Relaxed crystal structures

Ti3TaN4 (Pm-3m), relaxed in r2SCAN+rVV10:
{"group": "Pm-3m", "cell": {"a": 4.272}, "sites": [["Ti", "3c", 0, 0.5, 0.5], ["Ta", "1a", 0, 0, 0], ["N", "1b", 0.5, 0.5, 0.5], ["N", "3d", 0.5, 0, 0]]}

Ta3N5 (Cmcm), relaxed in r2SCAN+rVV10:
{"group": "Cmcm", "cell": {"a": 3.867, "b": 10.242, "c": 10.273}, "sites": [["Ta", "4c", 0, 0.1969, 0.25], ["Ta", "8f", 0, 0.1334, 0.5601], ["N", "4c", 0, 0.7632, 0.25], ["N", "8f", 0, 0.047, 0.1191], ["N", "8f", 0, 0.3081, 0.0738]]}

TiTaN3 (C2/m), relaxed in r2SCAN+rVV10:
{"group": "C2/m", "cell": {"a": 12.929, "b": 3.155, "c": 6.064, "beta": 104.46}, "sites": [["Ti", "4i", 0.0874, 0, 0.78], ["Ta", "4i", 0.342, 0, 0.6993], ["N", "4i", 0.1612, 0, 0.0998], ["N", "4i", 0.4959, 0, 0.2625], ["N", "4i", 0.8251, 0, 0.4363]]}

Ti6N7 (P-3m1), relaxed in r2SCAN+rVV10:
{"group": "P-3m1", "cell": {"a": 2.991, "c": 15.847}, "sites": [["N", "1a", 0, 0, 0], ["Ti", "2d", "1/3", "2/3", 0.0766], ["N", "2d", "2/3", "1/3", 0.1535], ["Ti", "2c", 0, 0, 0.2312], ["N", "2d", "1/3", "2/3", 0.3082], ["Ti", "2d", "2/3", "1/3", 0.3846], ["N", "2c", 0, 0, 0.4566]]}

Ti6C5N2 (P-3m1), relaxed in r2SCAN+rVV10:
{"group": "P-3m1", "cell": {"a": 3.047, "c": 16.134}, "sites": [["C", "1a", 0, 0, 0], ["Ti", "2d", "1/3", "2/3", 0.0772], ["C", "2d", "2/3", "1/3", 0.1552], ["Ti", "2c", 0, 0, 0.2315], ["C", "2d", "1/3", "2/3", 0.3107], ["Ti", "2d", "2/3", "1/3", 0.3859], ["N", "2c", 0, 0, 0.4586]]}

Ti12N13 (P-3m1), relaxed in r2SCAN+rVV10:
{"group": "P-3m1", "cell": {"a": 2.99, "c": 30.475}, "sites": [["N", "1a", 0, 0, 0], ["Ti", "2d", "1/3", "2/3", 0.0402], ["N", "2d", "2/3", "1/3", 0.08], ["Ti", "2c", 0, 0, 0.1199], ["N", "2d", "1/3", "2/3", 0.16], ["Ti", "2d", "2/3", "1/3", 0.2002], ["N", "2c", 0, 0, 0.24], ["Ti", "2d", "1/3", "2/3", 0.2799], ["N", "2d", "2/3", "1/3", 0.3198], ["Ti", "2c", 0, 0, 0.3602], ["N", "2d", "1/3", "2/3", 0.4003], ["Ti", "2d", "2/3", "1/3", 0.44], ["N", "2c", 0, 0, 0.4774]]}

Ti16N17 (P-6m2), relaxed in r2SCAN+rVV10:
{"group": "P-6m2", "cell": {"a": 2.987, "c": 40.386}, "sites": [["N", "1a", 0, 0, 0], ["Ti", "2h", "1/3", "2/3", 0.0325], ["N", "2i", "2/3", "1/3", 0.0619], ["Ti", "2g", 0, 0, 0.0916], ["N", "2h", "1/3", "2/3", 0.1223], ["Ti", "2i", "2/3", "1/3", 0.1528], ["N", "2g", 0, 0, 0.1827], ["Ti", "2h", "1/3", "2/3", 0.2127], ["N", "2i", "2/3", "1/3", 0.2431], ["Ti", "2g", 0, 0, 0.2736], ["N", "2h", "1/3", "2/3", 0.3036], ["Ti", "2i", "2/3", "1/3", 0.3337], ["N", "2g", 0, 0, 0.3638], ["Ti", "2h", "1/3", "2/3", 0.3945], ["N", "2i", "2/3", "1/3", 0.4247], ["Ti", "2g", 0, 0, 0.4547], ["N", "2h", "1/3", "2/3", 0.4827]]}

Ti16N17 (P-6m2), relaxed in r2SCAN:
{"group": "P-6m2", "cell": {"a": 2.993, "c": 40.451}, "sites": [["N", "1a", 0, 0, 0], ["Ti", "2h", "1/3", "2/3", 0.0325], ["N", "2i", "2/3", "1/3", 0.0619], ["Ti", "2g", 0, 0, 0.0916], ["N", "2h", "1/3", "2/3", 0.1224], ["Ti", "2i", "2/3", "1/3", 0.1528], ["N", "2g", 0, 0, 0.1828], ["Ti", "2h", "1/3", "2/3", 0.2127], ["N", "2i", "2/3", "1/3", 0.2431], ["Ti", "2g", 0, 0, 0.2737], ["N", "2h", "1/3", "2/3", 0.3037], ["Ti", "2i", "2/3", "1/3", 0.3337], ["N", "2g", 0, 0, 0.3639], ["Ti", "2h", "1/3", "2/3", 0.3946], ["N", "2i", "2/3", "1/3", 0.4247], ["Ti", "2g", 0, 0, 0.4547], ["N", "2h", "1/3", "2/3", 0.4828]]}

Ti17N18 (P3m1), relaxed in r2SCAN+rVV10:
{"group": "P3m1", "cell": {"a": 2.989, "c": 42.778}, "sites": [["N", "1a", 0, 0, 0.0162], ["Ti", "1b", "1/3", "2/3", 0.0414], ["N", "1c", "2/3", "1/3", 0.0724], ["Ti", "1b", "1/3", "2/3", 0.1023], ["N", "1a", 0, 0, 0.1306], ["Ti", "1c", "2/3", "1/3", 0.1589], ["N", "1b", "1/3", "2/3", 0.1876], ["Ti", "1a", 0, 0, 0.216], ["N", "1c", "2/3", "1/3", 0.2445], ["Ti", "1b", "1/3", "2/3", 0.2731], ["N", "1a", 0, 0, 0.3016], ["Ti", "1c", "2/3", "1/3", 0.3301], ["N", "1b", "1/3", "2/3", 0.3585], ["Ti", "1a", 0, 0, 0.3871], ["N", "1c", "2/3", "1/3", 0.4156], ["Ti", "1b", "1/3", "2/3", 0.444], ["N", "1a", 0, 0, 0.4726], ["Ti", "1c", "2/3", "1/3", 0.5012], ["N", "1b", "1/3", "2/3", 0.5296], ["Ti", "1a", 0, 0, 0.5581], ["N", "1c", "2/3", "1/3", 0.5866], ["Ti", "1b", "1/3", "2/3", 0.6151], ["N", "1a", 0, 0, 0.6436], ["Ti", "1c", "2/3", "1/3", 0.6721], ["N", "1b", "1/3", "2/3", 0.7006], ["Ti", "1a", 0, 0, 0.7291], ["N", "1c", "2/3", "1/3", 0.7576], ["Ti", "1b", "1/3", "2/3", 0.7862], ["N", "1a", 0, 0, 0.8147], ["Ti", "1c", "2/3", "1/3", 0.8431], ["N", "1b", "1/3", "2/3", 0.8715], ["Ti", "1a", 0, 0, 0.9004], ["N", "1c", "2/3", "1/3", 0.9288], ["Ti", "1b", "1/3", "2/3", 0.9571], ["N", "1a", 0, 0, 0.9836]]}

Ti16N17 (P-3m1), relaxed in r2SCAN+rVV10:
{"group": "P-3m1", "cell": {"a": 2.986, "c": 40.504}, "sites": [["N", "1a", 0, 0, 0], ["Ti", "2d", "1/3", "2/3", 0.03], ["N", "2d", "2/3", "1/3", 0.0603], ["Ti", "2c", 0, 0, 0.0906], ["N", "2d", "1/3", "2/3", 0.1205], ["Ti", "2d", "2/3", "1/3", 0.1505], ["N", "2c", 0, 0, 0.1808], ["Ti", "2d", "1/3", "2/3", 0.211], ["N", "2d", "2/3", "1/3", 0.241], ["Ti", "2c", 0, 0, 0.271], ["N", "2d", "1/3", "2/3", 0.3012], ["Ti", "2d", "2/3", "1/3", 0.3317], ["N", "2c", 0, 0, 0.3615], ["Ti", "2d", "1/3", "2/3", 0.3911], ["N", "2d", "2/3", "1/3", 0.4231], ["Ti", "2d", "1/3", "2/3", 0.4557], ["N", "2c", 0, 0, 0.4828]]}

Ti16N17 (P-1), relaxed in r2SCAN+rVV10:
{"group": "P-1", "cell": {"a": 6.656, "b": 6.657, "c": 7.883, "alpha": 75.23, "beta": 85.16, "gamma": 107.39}, "sites": [["Ti", "2i", 0.8237, 0.5833, 0.5392], ["Ti", "2i", 0.6643, 0.1755, 0.0563], ["Ti", "2i", 0.4673, 0.7606, 0.59], ["Ti", "2i", 0.2851, 0.3461, 0.1123], ["Ti", "2i", 0.1138, 0.9424, 0.6544], ["Ti", "2i", 0.9428, 0.549, 0.1736], ["Ti", "2i", 0.7689, 0.1107, 0.7149], ["Ti", "2i", 0.5984, 0.7166, 0.2284], ["N", "2i", 0.9086, 0.7907, 0.2735], ["N", "2i", 0.7329, 0.3794, 0.7969], ["N", "2i", 0.5581, 0.9716, 0.324], ["N", "2i", 0.383, 0.5593, 0.8528], ["N", "2i", 0.2075, 0.1482, 0.3825], ["N", "2i", 0.0276, 0.7266, 0.908], ["N", "2i", 0.853, 0.3245, 0.4407], ["N", "2i", 0.6659, 0.9082, 0.9698], ["N", "1h", 0.5, 0.5, 0.5]]}

Ti16N17 (I4/m), relaxed in r2SCAN+rVV10:
{"group": "I4/m", "cell": {"a": 12.303, "c": 4.194}, "sites": [["Ti", "8h", 0.0554, 0.2267, 0], ["Ti", "8h", 0.1169, 0.4675, 0], ["Ti", "8h", 0.1795, 0.7022, 0], ["Ti", "8h", 0.3612, 0.4173, 0], ["N", "8h", 0.5569, 0.7338, 0], ["N", "8h", 0.6186, 0.9699, 0], ["N", "8h", 0.6777, 0.2055, 0], ["N", "8h", 0.8474, 0.9072, 0], ["N", "2b", 0, 0, 0.5]]}
